Relaxed structures: amorphous SiO2/HfO2 with an oxide layer of 50% Mo and 50% V

Each slab has the added oxide between SiO2 below and HfO2 above. Learned potentials melted, quenched and relaxed it. DFT then relaxed only its middle, for up to 12 steps.

A slab (Hf24Mo4O118Si24V4), relaxed in r2SCAN:
174
Lattice="10.5 0 0 0 10.5 0 0 0 30" pbc="T T F"
O 3.696 0.195 5.017
O 1.957 2.213 5.054
O 0.95 10.071 5.104
O 6.264 9.827 5.217
O 7.103 7.134 5.39
O 8.821 9.131 5.4
Si 2.177 0.62 5.477
O 6.562 4.452 5.485
O 9.173 5.46 5.481
O 1.336 4.87 5.571
O 0.394 7.495 5.732
O 3.919 3.954 5.829
Si 7.304 8.705 5.845
Si 5.102 0.3 5.873
Si 2.313 3.588 5.921
Si 7.601 5.665 5.927
Si 10.387 9.056 5.888
O 5.554 1.892 5.993
Si 0.138 5.901 6.081
Si 5.445 3.518 6.287
O 2.238 0.575 7.085
O 10.259 9.547 7.43
O 4.855 10.169 7.357
O 2.057 3.175 7.468
O 7.612 5.646 7.549
O 6.982 8.707 7.458
O 0.058 5.784 7.696
O 5.776 3.847 7.877
Si 1.889 1.726 8.153
Si 5.565 8.991 8.223
O 4.657 7.613 8.262
O 0.335 1.472 8.549
Si 6.919 4.729 8.681
O 2.124 7.094 8.781
Si 10.296 10.442 8.759
Si 0.842 6.124 9.063
O 2.909 1.528 9.357
O 7.926 3.677 9.381
Si 3.625 7.051 9.417
O 8.877 0.119 9.529
O 5.801 9.584 9.688
O 1.393 4.763 9.787
O 6.404 5.761 9.803
O 3.817 5.515 9.944
O 0.813 9.733 9.873
O 10.32 6.884 10.078
Si 2.674 4.732 10.798
O 3.738 7.92 10.788
Si 3.213 1.694 10.923
Si 8.382 3.66 10.944
Si 8.652 0.646 11.061
Si 5.72 10.285 11.139
O 4.625 0.984 11.22
O 3.208 3.274 11.235
O 9.606 4.663 11.194
O 8.934 2.211 11.275
Si 6.742 5.838 11.391
Si 9.594 6.271 11.39
O 7.149 0.403 11.492
O 8.067 6.778 11.552
V 0.934 10.093 11.606
O 2.022 0.975 11.771
O 7.135 4.297 11.815
O 9.757 10.408 12.015
O 2.273 5.505 12.168
O 5.522 6.478 12.187
Si 4.571 7.806 12.205
O 5.456 9.158 12.241
O 1.427 8.915 12.541
O 10.402 6.555 12.743
Si 1.177 5.758 13.348
O 3.73 7.77 13.533
O 0.662 4.248 13.852
O 7.828 1.737 14.014
O 1.705 6.515 14.623
O 2.602 2.131 14.657
O 5.191 1.582 15.131
O 3.222 10.115 15.124
Mo 1.14 3.131 15.238
Hf 2.729 8.137 15.172
Si 3.651 1.117 15.432
Mo 6.999 2.051 15.434
O 6.407 9.064 15.488
O 10.31 2.162 15.796
O 7.335 3.748 15.829
O 4.205 7.486 16.355
O 1.643 4.04 16.544
O 7.776 1.116 16.736
Mo 5.898 8.028 16.716
O 1.176 8.093 16.67
O 6.98 6.611 16.782
O 3.421 1.446 17.02
O 9.789 6.127 17.167
O 0.779 0.46 17.535
Hf 8.104 4.989 17.492
V 0.225 7.392 17.857
Hf 9.499 1.341 17.974
O 9.144 3.338 17.978
V 2.394 0.499 18.086
O 2.956 9.416 18.188
O 6.269 4.214 18.27
O 5.931 8.941 18.256
O 9.739 8.588 18.558
O 1.207 7.032 19.314
O 8.35 5.481 19.427
O 8.547 0.213 19.474
O 5.09 1.879 19.485
O 0.013 1.943 19.593
O 2.488 1.07 19.664
Mo 5.776 3.515 19.812
O 0.786 4.564 19.946
O 4.215 7.286 19.876
Hf 2.496 8.494 20.032
O 7.628 2.806 20.088
Hf 9.566 3.77 20.117
O 4.193 4.284 20.073
O 7.76 8.216 20.231
Hf 5.712 8.746 20.302
V 9.35 9.12 20.411
O 0.775 9.661 20.438
O 3.911 9.726 20.829
O 6.253 5.019 21.137
O 6.209 10.432 21.226
Hf 0.751 1.086 21.258
Hf 4.257 1.149 21.27
Hf 7.736 1.209 21.299
Hf 0.915 5.939 21.349
Hf 7.878 6.323 21.262
Hf 4.276 5.901 21.394
O 9.696 7.667 21.556
O 9.452 5.105 21.713
O 9.278 10.246 21.72
O 9.592 2.336 21.809
O 5.879 2.384 21.819
O 5.968 7.449 21.82
O 2.367 7.586 21.786
O 2.48 1.989 21.864
O 2.57 5.062 21.873
O 0.753 1.142 23.455
O 4.25 1.142 23.454
O 7.755 1.143 23.454
O 0.755 6.391 23.453
O 4.258 6.393 23.454
O 7.759 6.393 23.451
O 0.758 8.92 23.649
O 4.258 8.921 23.649
O 7.756 8.92 23.646
O 0.758 3.67 23.653
O 4.259 3.67 23.654
O 7.76 3.671 23.651
Hf 2.507 2.558 23.94
Hf 6.01 2.56 23.939
Hf 9.508 2.558 23.941
Hf 2.508 7.809 23.936
Hf 6.007 7.809 23.934
Hf 9.507 7.808 23.933
Hf 0.758 5.144 25.041
Hf 4.259 5.144 25.041
Hf 7.76 5.147 25.039
Hf 0.756 10.395 25.039
Hf 4.256 10.396 25.039
Hf 7.756 10.393 25.038
O 2.505 1.19 25.413
O 6.004 1.191 25.411
O 9.506 1.191 25.415
O 2.508 6.439 25.409
O 6.01 6.441 25.408
O 9.507 6.444 25.412
O 2.507 3.998 25.468
O 6.011 4 25.465
O 9.508 4.001 25.465
O 2.506 9.249 25.461
O 6.007 9.249 25.462
O 9.505 9.25 25.458

A slab (Hf24Mo4O118Si24V4), relaxed in r2SCAN:
174
Lattice="10.5 0 0 0 10.5 0 0 0 31" pbc="T T F"
O 8.274 3.358 5.478
O 6.327 1.685 5.559
O 5.627 4.313 5.793
O 10.084 5.055 5.887
O 4.597 10.316 5.919
O 1.891 0.118 6.018
Si 6.782 3.162 6.05
O 0.167 2.249 6.192
Si 9.652 3.538 6.334
O 1.067 7.062 6.34
O 9.786 10.264 6.319
O 9.02 7.674 6.359
O 7.184 9.766 6.421
Si 5.993 0.391 6.487
O 3.303 5.57 6.634
O 3.271 8.268 6.559
Si 3.222 9.884 6.639
Si 0.534 0.724 6.721
Si 10.114 6.482 6.697
Si 8.67 9.215 6.85
Si 4.653 4.762 7.059
Si 2.508 6.942 7.051
O 6.888 3.154 7.678
O 4.352 3.371 7.895
O 9.363 3.619 7.917
O 5.704 0.952 8.011
O 5.41 5.811 8.025
O 3.261 10.345 8.191
O 9.987 6.098 8.289
O 0.81 0.624 8.351
Si 5.638 2.513 8.484
O 8.748 9.251 8.471
O 2.224 7.022 8.644
Si 9.175 4.836 8.956
O 6.569 7.898 8.969
Si 2.168 0.381 9.241
O 7.698 5.417 9.22
Si 6.348 6.304 9.225
Si 7.723 8.841 9.648
O 2.817 1.708 9.881
O 5.83 2.71 10.033
O 1.543 4.887 10.138
Si 1.908 6.472 10.153
O 9.653 4.196 10.385
O 2.068 9.738 10.373
O 7.393 10.241 10.452
O 5.679 6.383 10.713
O 8.294 7.813 10.767
O 0.768 7.263 11.029
O 3.181 6.491 11.127
Si 0.568 4.103 11.18
Si 2.722 2.029 11.469
Si 5.513 2.636 11.595
O 1.245 2.671 11.596
Si 4.56 7.062 11.704
O 4.267 8.714 11.688
Si 2.892 9.612 11.785
O 3.959 2.986 11.888
Si 7.233 0.15 12.04
O 5.973 1.183 12.121
O 6.34 3.897 12.199
O 3.042 0.653 12.277
Si 8.229 8.04 12.368
Si 0.64 7.927 12.532
O 0.349 4.761 12.621
O 9.693 8.623 12.687
O 7.106 9.161 12.736
O 8.465 0.888 12.847
O 1.849 8.949 12.798
O 7.876 6.622 13.095
O 4.949 6.479 13.161
Mo 7.069 4.975 13.482
O 0.71 6.959 13.804
O 8.334 3.985 13.949
Si 0.92 5.39 13.995
O 2.445 5.067 14.323
O 6.718 0.717 14.738
Mo 8.539 0.833 14.796
O 6.031 4.859 14.867
Hf 4.136 5.908 15.007
O 3.359 7.78 15.104
O 9.132 9.804 15.077
O 9.956 2.056 15.172
O 10.413 4.945 15.207
O 4.11 0.126 16.006
V 10.197 3.505 16.16
Mo 3.131 9.115 16.319
O 3.704 4.081 16.357
O 1.489 9.472 16.483
Hf 6.061 0.188 16.626
O 7.994 1.153 16.753
O 4.898 6.258 16.784
O 6.247 8.832 16.857
O 1.107 3.467 17.12
O 8.933 3.578 17.174
Mo 2.875 3.776 17.833
O 3.695 8.393 17.822
O 7.655 6.999 18.043
O 3.077 2.025 18.094
Hf 5.639 7.405 18.127
O 10.389 7.071 18.195
O 2.326 5.739 18.297
O 6.152 0.753 18.523
Hf 8.076 2.024 18.639
O 10.198 1.355 18.973
O 6.832 3.489 18.957
V 1.344 6.881 19.129
V 8.882 7.452 19.061
O 4.113 4.01 19.203
O 8.893 9.06 19.517
O 1.873 8.391 19.694
O 1.725 3.455 19.866
O 9.333 3.458 19.887
O 5.505 8.579 19.862
O 5.832 6.049 20.047
O 3.801 0.116 20.13
Hf 3.397 2.079 20.187
O 7.792 0.893 20.35
V 0.19 2.232 20.303
Hf 5.88 0.063 20.442
Hf 5.814 4.024 20.471
O 0.731 6.08 20.496
O 8.656 6.561 20.512
O 5.343 2.007 20.804
O 1.74 1.2 20.925
Hf 2.192 9.748 21.213
Hf 9.12 4.813 21.346
O 3.483 6.351 21.271
Hf 2.195 4.869 21.414
Hf 5.151 7.361 21.422
Hf 8.979 10.101 21.38
O 9.935 1.43 21.568
O 3.696 3.602 21.788
O 7.36 4.025 21.805
O 0.279 9.203 21.808
O 7.181 9.208 21.819
O 0.339 3.93 21.933
O 3.844 8.862 21.941
O 2.03 5.086 23.504
O 5.532 5.09 23.505
O 9.023 5.091 23.506
O 2.03 10.335 23.499
O 5.531 10.339 23.501
O 9.022 10.339 23.5
O 2.033 2.56 23.695
O 5.535 2.562 23.701
O 9.033 2.563 23.698
O 2.033 7.809 23.697
O 5.533 7.811 23.701
O 9.031 7.812 23.699
Hf 0.283 3.675 23.987
Hf 3.783 3.675 23.986
Hf 7.283 3.68 23.989
Hf 0.283 8.923 23.983
Hf 3.784 8.924 23.984
Hf 7.282 8.929 23.986
Hf 2.033 1.088 25.082
Hf 5.534 1.089 25.086
Hf 9.032 1.09 25.085
Hf 2.033 6.338 25.087
Hf 5.534 6.339 25.09
Hf 9.031 6.341 25.09
O 0.284 2.235 25.511
O 3.782 2.235 25.512
O 7.284 2.237 25.513
O 0.281 5.045 25.458
O 3.783 5.044 25.46
O 7.28 5.046 25.468
O 0.283 7.486 25.512
O 3.782 7.486 25.514
O 7.284 7.488 25.515
O 0.28 10.294 25.452
O 3.782 10.293 25.455
O 7.281 10.295 25.462

A slab (Hf24Mo4O118Si24V4), relaxed in r2SCAN:
174
Lattice="10.5 0 0 0 10.5 0 0 0 31" pbc="T T F"
O 10.432 10.447 5.319
O 2.629 0.649 5.42
O 0.204 5.222 5.418
O 7.85 9.579 5.443
O 2.8 4.302 5.537
O 0.784 2.546 5.598
O 5.471 4.987 5.649
O 8.093 5.905 5.608
O 6.049 7.687 5.802
O 9.876 7.841 5.771
O 5.212 10.276 5.816
Si 1.084 0.961 5.901
Si 1.238 4.073 5.999
Si 9.383 9.387 6.012
O 4.524 2.376 6.133
Si 6.55 6.152 6.115
Si 9.622 6.257 6.118
Si 4.257 4.004 6.232
Si 6.425 9.243 6.2
Si 4.026 0.804 6.289
O 1.032 0.646 7.489
O 1.184 4.244 7.611
O 9.28 9.691 7.618
O 6.723 6.075 7.71
O 9.85 6.064 7.737
O 3.598 0.367 7.822
O 4.113 4.438 7.79
O 6.734 9.429 7.803
Si 2.177 0.593 8.611
Si 0.467 5.274 8.63
Si 8.024 10.09 8.566
O 7.815 1.216 8.656
O 5.628 2.714 8.936
Si 4.677 4.011 9.234
O 1.52 6.208 9.405
Si 6.55 6.308 9.353
O 1.766 9.816 9.503
O 2.079 1.88 9.552
Si 7.04 2.158 9.725
O 10.113 4.423 9.668
O 5.566 5.156 9.884
O 5.752 7.634 9.949
O 8.053 9.431 10.024
O 7.981 6.054 10.132
O 7.783 3.494 10.166
O 3.502 3.842 10.324
Si 8.786 4.683 10.545
Si 0.86 9.672 10.838
Si 2.582 2.649 10.88
Si 1.708 6.837 10.9
O 10.043 0.129 10.954
O 3.259 7.304 11.021
O 0.647 8.083 10.998
O 7.329 1.199 11.079
Si 4.717 8.012 11.164
Si 8.42 10.462 11.226
O 4.422 9.636 11.265
O 3.581 1.641 11.689
O 1.328 3.169 11.739
O 9.43 4.569 12.041
O 1.317 5.744 12.023
O 1.864 10.197 12.01
Si 3.453 0.104 12.14
Si 0.515 4.399 12.471
O 5.389 7.617 12.594
O 8.28 9.761 12.659
O 1.323 8.147 13.619
O 3.511 10.38 13.746
O 0.568 4.089 14.059
Si 5.454 8.024 14.162
O 0.574 0.147 14.438
O 6.106 9.519 14.37
Mo 1.872 9.563 14.358
V 7.829 9.885 14.358
O 3.996 7.949 14.836
O 8.071 0.834 14.925
O 6.525 7.063 14.948
O 2.739 2.855 15.016
O 8.766 5.83 15.41
O 8.611 8.659 15.369
O 1.96 5.6 15.567
Mo 1.563 3.822 15.696
V 7.968 7.041 15.983
O 1.869 8.922 16.15
O 5.925 2.192 16.335
Hf 3.071 7.021 16.339
O 10.459 2.895 16.401
O 4.577 5.671 16.483
O 9.347 7.434 17.441
O 0.447 0.381 17.517
O 2.299 3.773 17.491
V 10.006 1.754 17.599
O 6.875 6.649 17.627
Hf 0.438 8.756 17.638
O 8.397 1.099 17.73
Si 5.284 6.203 17.814
Mo 6.432 2.082 17.917
O 1.667 7.208 17.953
O 4.269 7.506 18.101
O 7.647 3.62 18.215
O 3.402 0.403 18.294
O 6.233 0.376 18.484
O 5.045 2.693 18.97
O 4.902 5.23 19.076
O 10.063 2.466 19.183
Hf 8.426 7.193 19.214
O 9.469 9.164 19.201
Hf 3.158 3.747 19.305
O 9.61 5.209 19.413
O 1.478 9.22 19.436
Hf 7.955 0.037 19.674
Hf 2.814 7.474 19.691
O 7.037 8.678 19.675
V 2.95 0.294 19.799
O 2.059 2.017 19.784
O 2.149 5.431 19.858
Mo 8.24 3.945 19.98
O 7.317 5.596 19.976
O 7.472 2.054 20.054
O 3.78 9.194 20.27
O 4.168 0.977 20.849
O 9.633 7.271 20.89
Hf 0.437 5.51 21.013
O 4.377 7.027 20.978
Hf 0.146 9.1 21.017
O 9.51 0.356 21.06
Hf 0.432 1.986 21.062
Hf 5.568 8.747 21.099
Hf 5.649 2.207 21.176
O 4.327 3.783 21.197
Hf 5.585 5.454 21.167
O 9.475 3.591 21.314
O 1.554 7.362 21.427
O 6.688 0.148 21.487
O 6.933 3.845 21.464
O 1.51 0.197 21.576
O 1.435 3.724 21.624
O 6.79 7.242 21.803
O 0.321 5.611 23.128
O 5.457 9.113 23.073
O 0.316 1.888 23.243
O 5.537 5.555 23.228
O 0.259 8.933 23.198
O 2.831 8.995 23.301
O 2.848 1.877 23.446
O 5.643 2.029 23.358
O 2.908 5.533 23.36
Hf 6.835 0.189 23.594
Hf 2.008 3.74 23.588
O 8.103 5.233 23.65
Hf 1.801 7.195 23.606
Hf 1.719 0.191 23.67
Hf 7.044 7.059 23.777
O 8.079 9.085 23.821
O 8.154 1.601 24.246
Hf 6.955 3.538 24.736
Hf 4.318 8.967 24.715
Hf 9.682 5.419 24.834
Hf 4.438 5.668 24.869
Hf 9.74 8.76 24.872
Hf 4.37 1.781 24.968
Hf 9.915 2.081 24.967
O 3.594 3.745 25.038
O 0.678 3.744 25.113
O 5.613 0.004 25.163
O 0.488 7.171 25.176
O 3.175 7.285 25.204
O 5.666 7.497 25.151
O 3.063 0.128 25.277
O 0.086 0.156 25.32
O 8.548 7.111 25.295
O 8.765 3.691 25.676
O 6.126 5.024 25.655
O 5.896 2.471 25.975

A slab (Hf24Mo4O118Si24V4), relaxed in r2SCAN:
174
Lattice="10.5 0 0 0 10.5 0 0 0 31" pbc="T T F"
O 8.019 7.15 5.481
O 6.321 9.27 5.586
O 5.318 6.712 5.733
O 8.17 0.663 5.936
O 4.869 4.063 5.874
O 5.598 1.404 6.108
O 0.346 6.641 6.128
Si 6.573 7.713 6.059
O 3.066 2.214 6.286
Si 6.651 0.181 6.373
O 2.818 5.676 6.379
O 0.367 1.914 6.524
Si 4.449 5.534 6.473
Si 9.285 6.987 6.519
Si 4.62 2.615 6.606
O 8.524 3.012 6.705
Si 9.27 1.555 6.801
O 1.88 10.378 6.851
Si 1.857 1.486 7.083
Si 1.638 6.504 7.13
O 9.398 8.479 7.172
O 8.886 5.684 7.402
O 2.342 7.92 7.45
O 6.735 7.722 7.679
Si 8.494 4.187 7.818
O 6.513 10.289 7.971
O 9.37 0.597 8.124
O 4.791 5.529 8.069
Si 1.972 9.331 8.085
O 4.869 2.918 8.207
Si 9.541 9.507 8.428
O 7.057 4.287 8.518
O 1.124 5.967 8.596
O 2.27 1.735 8.671
O 9.59 3.572 8.846
Si 6.81 8.898 8.789
Si 5.484 4.293 8.863
O 0.569 9.319 8.921
O 3.149 9.835 9.077
O 8.32 9.044 9.407
Si 3.001 0.794 9.816
O 5.716 8.499 9.892
Si 1.12 5.946 10.183
Si 9.656 3.752 10.463
O 5.353 4.408 10.458
O 4.41 0.905 10.662
O 2.402 5.068 10.678
O 10.314 5.195 10.737
O 1.129 7.415 10.862
O 1.958 1.01 11.013
O 10.435 2.517 11.114
O 8.284 3.811 11.304
Si 5.151 8.082 11.349
O 3.554 7.847 11.485
O 5.825 6.673 11.772
Si 5.475 5.093 11.928
Si 1.168 2.014 11.998
O 8.224 0.217 12.147
Si 4.754 0.378 12.185
Si 2.093 7.622 12.158
O 5.442 9.4 12.246
Si 2.555 4.807 12.286
O 1.897 3.354 12.605
O 4.098 4.774 12.695
O 5.858 1.352 12.86
Si 8.034 3.926 12.901
O 6.514 4.417 12.957
O 1.979 6.188 12.974
O 3.446 0.358 13.132
O 1.668 8.886 13.057
O 0.85 0.991 13.212
V 7.505 0.932 13.346
Si 1.978 10.379 13.634
O 8.255 2.504 13.67
O 9.024 4.952 13.696
O 6.528 6.692 14.737
O 7.516 10.369 14.747
O 1.946 10.379 15.228
V 9.352 5.299 15.447
O 10.154 6.765 15.681
O 4.048 6.759 15.872
Mo 5.681 6.069 16.078
O 10.401 4.108 16.31
V 7.19 9.578 16.305
O 7.978 5.308 16.357
O 5.565 9.123 16.384
O 5.421 4.197 16.537
O 2.61 4.289 16.706
O 8.357 8.407 16.726
Hf 1.778 10.373 17.12
O 1.949 8.308 17.173
O 1.23 2.035 17.428
Hf 10.277 7.922 17.419
O 7.375 0.286 17.476
Mo 1.246 3.807 17.501
Hf 4.005 8.131 17.495
O 5.99 6.964 17.567
O 10.459 9.88 17.642
O 3.647 10.224 17.845
V 5.478 3.413 18.098
O 0.559 5.975 18.155
O 4.373 2.2 18.381
O 6.96 2.718 18.378
O 3.788 6.117 18.503
Hf 7.538 0.916 19.355
O 1.468 4.135 19.409
O 9.659 7.563 19.383
O 9.32 2.088 19.552
O 5.342 4.42 19.59
O 4.079 8.274 19.565
O 1.864 9.788 19.726
Hf 3.744 0.535 19.762
O 2.044 1.721 19.809
O 9.314 4.925 19.892
O 8.984 10.116 19.889
O 5.759 10.47 19.94
Mo 0.277 5.959 20.012
Hf 0.282 0.714 20.109
Mo 4.213 6.188 20.211
O 2.146 6.561 20.273
O 5.892 6.821 20.462
O 7.257 2.081 21.097
O 4.054 2.174 21.153
Hf 2.095 3.196 21.189
Hf 9.062 3.351 21.186
Hf 2.154 8.404 21.224
Hf 9.187 8.627 21.178
Hf 5.447 8.74 21.194
Hf 5.717 3.338 21.305
O 3.777 4.738 21.539
O 0.235 7.247 21.492
O 0.318 2.115 21.59
O 3.737 9.938 21.637
O 0.478 4.649 21.652
O 7.345 9.214 21.699
O 0.286 9.832 21.695
O 7.374 4.534 21.761
O 3.874 7.37 21.799
O 2.087 3.46 23.348
O 9.092 3.464 23.35
O 2.083 8.711 23.342
O 5.592 8.712 23.343
O 9.087 8.714 23.343
O 5.583 3.462 23.35
O 2.091 0.739 23.531
O 5.586 0.74 23.536
O 9.088 0.739 23.536
O 2.088 5.986 23.54
O 5.587 5.988 23.538
O 9.086 5.988 23.538
Hf 0.337 4.87 23.833
Hf 3.837 4.869 23.833
Hf 7.336 4.872 23.83
Hf 0.339 10.12 23.823
Hf 3.837 10.122 23.822
Hf 7.337 10.123 23.824
Hf 2.09 2.204 24.929
Hf 5.586 2.205 24.931
Hf 9.09 2.205 24.929
Hf 2.087 7.455 24.927
Hf 5.588 7.456 24.927
Hf 9.087 7.459 24.928
O 0.341 1.055 25.349
O 0.342 3.498 25.307
O 3.833 3.495 25.306
O 7.337 3.498 25.301
O 0.336 8.749 25.298
O 3.835 8.746 25.289
O 7.339 8.751 25.299
O 3.837 1.052 25.356
O 7.337 1.058 25.352
O 0.335 6.308 25.355
O 3.839 6.306 25.359
O 7.336 6.309 25.356

A slab (Hf24Mo4O118Si24V4), relaxed in r2SCAN:
174
Lattice="10.5 0 0 0 10.5 0 0 0 31" pbc="T T F"
O 5.676 0.878 5.427
O 5.989 3.707 5.559
O 4.788 8.552 5.643
O 7.83 5.786 5.834
O 5.156 6.067 6.189
Si 5.198 10.013 6.246
Si 5.959 2.256 6.309
Si 6.423 5.077 6.335
O -0.001 6.681 6.282
O 2.629 6.923 6.321
Si 4.192 7.309 6.549
O 2.158 2.069 6.703
O 1.403 4.589 6.698
Si 8.938 6.659 6.689
O 8.448 8.192 6.682
O 8.978 0.225 6.917
O 7.445 2.252 6.932
O 3.774 10.405 6.915
Si 1.363 6.176 7.021
O 10.113 2.678 7.225
O 6.44 9.789 7.267
O 4.737 2.256 7.409
Si 1.163 3.161 7.385
Si 3.377 1.341 7.499
Si 8.837 1.728 7.529
Si 8.029 9.513 7.475
O 6.666 4.734 7.929
O 4.245 7.67 8.146
O 8.926 6.031 8.2
O 1.363 6.406 8.649
O 6.693 7.176 8.77
O 1.645 3.34 8.94
Si 7.486 5.762 8.883
O 2.813 1.052 8.996
O 8.643 1.626 9.137
O 8.263 9.516 9.085
Si 5.213 7.354 9.387
Si 8.742 0.228 9.98
Si 2.349 2.255 9.973
O 4.856 5.946 10.106
Si 1.224 6.31 10.257
O 10.25 10.236 10.299
O 7.793 5.83 10.503
O 5.163 8.521 10.529
O 3.725 2.813 10.61
O 0.003 5.388 10.805
O 1.122 7.858 10.754
O 2.474 5.606 10.995
O 1.358 1.728 11.109
O 7.76 0.431 11.255
Si 0.097 8.98 11.294
O 6.283 2.638 11.506
Si 3.995 5.737 11.474
O 9.181 8.182 11.49
Si 8.169 6.913 11.719
O 8.789 3.617 11.815
Si 4.734 2.952 11.864
Si 5.322 8.138 12.112
Si 9.841 4.802 12.171
Mo 7.941 2.026 12.265
O 4.559 4.496 12.317
O 6.807 7.531 12.316
O 4.195 7.021 12.423
Si 0.76 1.014 12.454
O 0.835 9.861 12.468
O 9.693 1.388 12.583
O 8.942 5.987 12.81
O 4.293 2.019 13.091
O 0.47 4.276 13.217
O 5.012 9.31 13.169
O 1.519 1.736 13.669
O 7.434 1.865 13.845
Si 3.935 1.837 14.649
Mo 1.096 3.358 14.744
Si 4.511 9.434 14.703
O 3.613 0.263 14.895
O 2.922 2.89 15.299
O 3.716 8.177 15.314
O 5.393 2.048 15.467
O 10.304 2.665 15.523
O 5.913 9.724 15.563
O 1.399 4.778 15.855
Mo 6.127 0.762 16.553
O 9.088 5.58 16.649
O 10.429 10.494 16.675
O 6.263 5.369 16.907
V 3.317 7.701 17.014
O 7.799 0.94 17.1
O 3.444 5.842 17.267
O 1.884 8.224 17.577
O 4.524 3.316 17.694
V 1.74 4.783 17.704
V 7.964 5.087 17.658
V 4.913 4.897 17.822
O 5.093 0.625 17.857
O 8.031 3.41 17.945
O 4.511 8.336 17.932
Mo 9.444 0.042 18.025
O 1.045 3.286 18
O 8.427 9.081 18.127
O 0.802 5.874 18.371
O 9.505 1.527 19.305
O 8.142 5.648 19.301
O 0.05 9.894 19.393
O 2.749 4.393 19.518
O 5.474 4.8 19.454
O 6.163 7.173 19.73
O 2.825 1.809 19.757
O 2.936 7.056 19.788
O 2.842 9.558 19.832
O 6.32 2.156 19.858
O 6.28 9.694 19.869
Hf 4.471 2.927 20.034
Hf 8.18 3.037 19.981
O 9.755 7.543 19.967
Hf 1.218 8.169 19.963
Hf 7.82 8.219 20.007
Hf 1.168 3.019 20.087
O 9.94 4.068 20.184
Hf 4.534 8.34 20.155
Hf 9.61 5.835 21.164
Hf 9.847 0.303 21.263
Hf 2.805 0.391 21.276
Hf 6.354 0.558 21.298
Hf 2.835 5.638 21.277
Hf 6.241 5.725 21.259
O 0.95 1.478 21.407
O 1.03 6.626 21.381
O 4.552 1.521 21.523
O 8.208 1.552 21.465
O 7.816 4.273 21.62
O 4.563 6.819 21.646
O 7.9 6.875 21.623
O 8.189 9.51 21.59
O 1.453 4.094 21.743
O 4.534 4.207 21.66
O 1.029 9.4 21.696
O 4.55 9.553 21.774
O 2.817 0.123 23.369
O 6.316 0.127 23.37
O 9.809 0.128 23.37
O 2.818 5.373 23.368
O 6.315 5.376 23.368
O 9.809 5.377 23.369
O 2.821 2.847 23.56
O 6.322 2.85 23.566
O 9.821 2.852 23.566
O 2.822 8.098 23.561
O 6.322 8.101 23.566
O 9.82 8.102 23.566
Hf 1.071 3.964 23.852
Hf 4.571 3.965 23.853
Hf 8.07 3.967 23.855
Hf 1.072 9.214 23.853
Hf 4.572 9.214 23.854
Hf 8.07 9.217 23.857
Hf 2.821 1.378 24.953
Hf 6.321 1.379 24.956
Hf 9.82 1.381 24.955
Hf 2.822 6.627 24.951
Hf 6.322 6.628 24.954
Hf 9.82 6.63 24.954
O 1.068 0.085 25.323
O 4.572 0.085 25.325
O 8.066 0.088 25.33
O 1.068 5.335 25.321
O 4.571 5.334 25.324
O 8.066 5.337 25.327
O 1.074 2.526 25.379
O 4.569 2.526 25.38
O 8.072 2.529 25.381
O 1.074 7.775 25.378
O 4.571 7.776 25.38
O 8.072 7.779 25.382
